Relaxed structures from a DFT study of interstitial O at the Σ5 (210)[001] symmetric tilt grain boundary in fluorite NiSi2

They can include metastable forms and reference structures, such as a clean host or a free molecule. Learned potentials proposed many of the starting structures, and made any amorphous part.

A slab (Ni84OSi168), relaxed in r2SCAN with the first 42 atoms held:
253
Lattice="10.7722 0 0 5.3861 12.0437 0 0 0 38.74" pbc="T T F"
Si 4.012 5.509 17.195
Si 6.872 5.541 17.186
Si 9.374 5.605 17.165
Si 12.158 5.59 17.237
Si 12.091 11.531 17.195
Si 6.681 11.626 17.165
Si 9.465 11.612 17.237
Si 14.951 11.562 17.186
Ni 5.518 3.776 17.561
Ni 10.69 3.77 17.592
Ni 7.997 9.792 17.592
Ni 13.597 9.798 17.561
Si 9.658 1.778 18.172
Si 6.965 7.8 18.172
Si 6.601 1.78 18.279
Si 3.908 7.803 18.279
Si 2.777 2.06 18.673
Si 10.856 8.082 18.673
Si 12.164 4.05 19.293
Si 4.039 4.059 19.288
Ni 2.717 5.968 19.281
Si 9.471 10.072 19.293
Si 12.118 10.081 19.288
Ni 10.796 11.989 19.281
Si 9.286 4.133 19.361
Si 6.593 10.155 19.361
Si 6.804 3.947 19.474
Si 14.883 9.969 19.474
Ni 10.624 0.05 19.753
Ni 7.931 6.073 19.753
Si 1.223 1.742 20.458
Si 4.324 1.721 20.476
Ni 6.716 1.801 20.549
Si 9.167 1.834 20.487
Si 12.403 7.743 20.476
Ni 4.023 7.823 20.549
Si 9.302 7.764 20.458
Si 6.474 7.856 20.487
Ni 10.736 3.636 21.116
Ni 8.043 9.658 21.116
Ni 5.267 3.76 21.173
Ni 13.346 9.782 21.173
Si 9.518 1.738 6.508
Si 6.821 7.759 6.506
Si 1.122 2.016 6.761
Si 9.196 8.043 6.765
Ni 8.137 5.954 7.136
Ni 5.445 11.974 7.136
Si 9.697 4.137 7.478
Si 6.624 4.196 7.548
Si 7.007 10.156 7.477
Si 14.701 10.218 7.548
Si 4.1 4.178 7.629
Si 12.178 10.2 7.63
Ni 12.17 4.109 7.697
Ni 9.483 10.134 7.699
Ni 8.036 2.371 8.143
Ni 5.342 8.392 8.142
Ni 2.887 2.254 8.202
Ni 10.965 8.275 8.202
Si 12.218 6.391 8.549
Si 4.14 0.371 8.55
Si 6.696 0.512 8.589
Si 4.003 6.532 8.588
Si 1.442 0.541 8.797
Si 9.409 0.557 8.764
Si 6.715 6.58 8.764
Si 9.52 6.563 8.797
Ni 5.394 4.84 9.512
Ni 10.762 4.782 9.516
Ni 8.069 10.804 9.516
Ni 13.472 10.861 9.512
Si 1.409 3.006 9.841
Si 9.488 9.029 9.842
Si 6.737 3.007 9.899
Si 9.412 2.984 9.894
Si 4.044 9.029 9.899
Si 6.718 9.006 9.893
Si 4.093 2.992 9.951
Si 12.172 9.013 9.951
Ni 5.423 1.169 10.507
Ni 13.502 7.19 10.506
Ni 10.792 1.21 10.557
Ni 8.099 7.232 10.557
Si 4.044 5.434 11.184
Si 6.761 5.443 11.184
Si 9.427 5.427 11.174
Si 12.16 5.43 11.154
Si 6.735 11.449 11.175
Si 9.467 11.451 11.155
Si 12.123 11.456 11.184
Si 14.839 11.464 11.184
Ni 8.085 3.613 11.747
Ni 5.392 9.635 11.747
Ni 2.723 3.621 11.784
Ni 10.802 9.643 11.784
Si 1.362 1.84 12.321
Si 4.071 1.803 12.291
Si 6.748 1.801 12.296
Si 9.443 1.827 12.322
Si 4.055 7.823 12.295
Si 6.75 7.849 12.322
Si 12.151 7.825 12.29
Si 9.441 7.862 12.321
Ni 2.72 0.043 12.958
Ni 8.092 0.036 12.977
Ni 5.399 6.058 12.977
Ni 10.798 6.065 12.957
Si 6.737 4.249 13.523
Si 9.454 4.261 13.517
Si 6.761 10.283 13.517
Si 14.816 10.271 13.523
Si 4.058 4.248 13.58
Si 12.136 4.256 13.565
Si 9.443 10.278 13.565
Si 12.137 10.27 13.581
Ni 5.41 2.419 14.076
Ni 10.777 2.452 14.102
Ni 13.489 8.441 14.076
Ni 8.084 8.474 14.102
Si 1.378 0.692 14.747
Si 9.43 0.666 14.745
Si 6.736 6.688 14.745
Si 9.458 6.713 14.746
Si 6.757 0.647 14.755
Si 4.04 0.673 14.778
Si 4.064 6.669 14.755
Si 12.119 6.695 14.777
Ni 8.097 4.905 15.271
Ni 5.405 10.926 15.271
Ni 2.702 4.898 15.369
Ni 10.781 10.919 15.37
Si 4.079 3.054 15.94
Si 6.773 3.056 15.856
Si 9.422 3.099 15.859
Si 4.08 9.078 15.856
Si 6.729 9.12 15.859
Si 12.159 9.075 15.94
Si 12.105 3.088 15.955
Si 9.412 9.11 15.955
Ni 2.688 1.305 16.556
Ni 8.096 1.273 16.565
Ni 5.403 7.295 16.565
Ni 10.767 7.327 16.555
Si 12.156 5.449 21.507
Si 4.003 5.649 21.484
Si 9.463 11.472 21.506
Si 12.079 11.669 21.489
Si 9.384 5.472 21.584
Si 6.69 11.493 21.587
Si 6.708 5.468 21.663
Si 14.791 11.486 21.666
Ni 2.716 1.212 22.212
Ni 10.796 7.238 22.196
Ni 8.155 1.229 22.423
Ni 5.46 7.257 22.424
Si 1.359 3.017 22.835
Si 6.721 3.005 22.785
Si 9.435 9.036 22.84
Si 14.797 9.031 22.788
Si 4.016 3.034 22.879
Si 9.458 3.031 22.924
Si 6.768 9.053 22.931
Si 12.091 9.059 22.879
Ni 8.102 4.837 23.438
Ni 2.676 4.873 23.361
Ni 5.41 10.856 23.445
Ni 10.745 10.891 23.368
Si 1.385 0.596 24.033
Si 4.032 0.614 24.031
Si 9.468 6.622 24.015
Si 12.119 6.647 24.005
Si 6.733 0.592 24.075
Si 9.474 0.598 24.105
Si 4.036 6.625 24.077
Si 6.779 6.618 24.103
Ni 5.387 2.392 24.653
Ni 10.849 2.403 24.668
Ni 8.156 8.415 24.684
Ni 13.455 8.428 24.654
Si 4.051 4.218 25.191
Si 6.731 4.191 25.221
Si 9.46 4.2 25.235
Si 12.16 4.224 25.214
Si 6.763 10.212 25.244
Si 9.458 10.248 25.228
Si 12.118 10.247 25.205
Si 14.818 10.208 25.235
Ni 10.806 6.011 25.786
Ni 8.094 12.018 25.832
Ni 5.388 5.991 25.859
Ni 13.474 12.007 25.863
Si 1.385 1.777 26.447
Si 9.436 1.776 26.427
Si 6.751 7.785 26.441
Si 4.063 1.765 26.452
Si 6.735 1.773 26.469
Si 4.044 7.81 26.461
Si 9.48 7.789 26.456
Si 12.143 7.803 26.458
Ni 2.745 3.584 26.997
Ni 8.085 3.564 26.995
Ni 5.408 9.579 27.015
Ni 10.805 9.616 27.014
Si 9.427 5.387 27.582
Si 12.171 5.399 27.574
Si 6.717 11.395 27.635
Si 9.432 11.397 27.642
Si 4.071 5.374 27.669
Si 6.756 5.361 27.657
Si 12.143 11.394 27.673
Si 14.831 11.364 27.677
Ni 5.394 1.148 28.225
Ni 10.769 1.149 28.159
Ni 8.103 7.161 28.172
Ni 13.495 7.194 28.226
Si 1.344 2.934 28.804
Si 9.446 2.936 28.842
Si 6.747 8.928 28.85
Si 9.411 8.971 28.823
Si 4.085 2.975 28.86
Si 6.755 2.975 28.935
Si 12.135 8.973 28.881
Si 4.09 8.995 28.988
Ni 10.8 4.744 29.211
Ni 5.421 4.772 29.394
Ni 8.04 10.776 29.356
Ni 13.473 10.771 29.398
Si 1.338 0.535 30.017
Si 4.004 0.491 30.034
Si 6.829 0.536 30.033
Si 4.12 6.544 30.025
Si 12.089 6.492 30.003
Si 9.435 0.526 30.064
Si 6.845 6.496 30.097
Si 9.34 6.397 30.191
Ni 2.665 2.317 30.523
Ni 10.697 8.255 30.535
Ni 8.162 2.358 30.602
Ni 5.532 8.286 30.646
O 10.79 0.198 31.001
Si 4.101 4.075 31.249
Si 9.601 4.09 31.17
Si 12.06 4.112 31.163
Si 9.46 10.116 31.203
Si 7.096 9.76 31.289
Si 12.181 10.056 31.26
Ni 2.711 5.894 31.649
Ni 10.808 11.916 31.65
Si 6.566 1.854 32.103
Si 3.882 7.834 32.127
Si 4.184 1.783 32.228
Si 12.261 7.801 32.239
